Relaxed crystal structures

LaNiP (P63/mmc), relaxed in PBE:
{"group": "P6_3/mmc", "cell": {"a": 4.031, "c": 8.213}, "sites": [["La", "2a", 0, 0, 0], ["Ni", "2c", "1/3", "2/3", 0.25], ["P", "2d", "1/3", "2/3", 0.75]]}

LaNiN (P42/mmc), relaxed in PBE:
{"group": "P4_2/mmc", "cell": {"a": 3.707, "c": 7.26}, "sites": [["La", "2e", 0, 0, 0.25], ["Ni", "2b", 0.5, 0.5, 0], ["N", "2c", 0, 0.5, 0]]}

La3Ni3SbAs2 (Cmcm), relaxed in PBE:
{"group": "Cmcm", "cell": {"a": 12.815, "b": 7.368, "c": 8.327}, "sites": [["La", "4a", 0, 0, 0], ["La", "8e", 0.3253, 0, 0], ["Ni", "4c", 0, 0.3149, 0.25], ["Ni", "8g", 0.3262, 0.3388, 0.25], ["Sb", "4c", 0, 0.6614, 0.25], ["As", "8g", 0.3344, 0.6667, 0.25]]}

La3Ni2N3 (I4/mmm), relaxed in PBE:
{"group": "I4/mmm", "cell": {"a": 3.741, "c": 19.485}, "sites": [["La", "2b", 0, 0, 0.5], ["La", "4e", 0, 0, 0.3144], ["Ni", "4e", 0, 0, 0.0942], ["N", "2a", 0, 0, 0], ["N", "4e", 0, 0, 0.1904]]}

LaNiP (I41md), relaxed in PBE:
{"group": "I4_1md", "cell": {"a": 4.068, "c": 13.921}, "sites": [["La", "4a", 0, 0, 0], ["Ni", "4a", 0, 0, 0.5874], ["P", "4a", 0, 0, 0.4181]]}

La5Ni4P5 (R-3m), relaxed in PBE:
{"group": "R-3m", "cell": {"a": 4.059, "c": 59.964}, "sites": [["La", "3b", 0, 0, 0.5], ["La", "6c", 0, 0, 0.3634], ["La", "6c", 0, 0, 0.4318], ["Ni", "6c", 0, 0, 0.0644], ["Ni", "6c", 0, 0, 0.2007], ["P", "3a", 0, 0, 0], ["P", "6c", 0, 0, 0.2687], ["P", "6c", 0, 0, 0.1327]]}

La3Ni3SiP2 (Cmcm), relaxed in PBE:
{"group": "Cmcm", "cell": {"a": 12.116, "b": 7.003, "c": 8.379}, "sites": [["La", "4a", 0, 0, 0], ["La", "8e", 0.3314, 0, 0], ["Ni", "4c", 0, 0.3299, 0.25], ["Ni", "8g", 0.3314, 0.3359, 0.25], ["Si", "4c", 0, 0.6664, 0.25], ["P", "8g", 0.3337, 0.6674, 0.25]]}

La2Ni2SbP (Pmmn), relaxed in PBE:
{"group": "Pmmn", "origin": 2, "cell": {"a": 4.164, "b": 8.379, "c": 7.444}, "sites": [["La", "4e", 0.25, 0.0094, 0.2678], ["Ni", "2a", 0.25, 0.25, 0.5688], ["Ni", "2b", 0.25, 0.75, 0.8783], ["Sb", "2a", 0.25, 0.25, 0.9185], ["P", "2b", 0.25, 0.75, 0.5735]]}
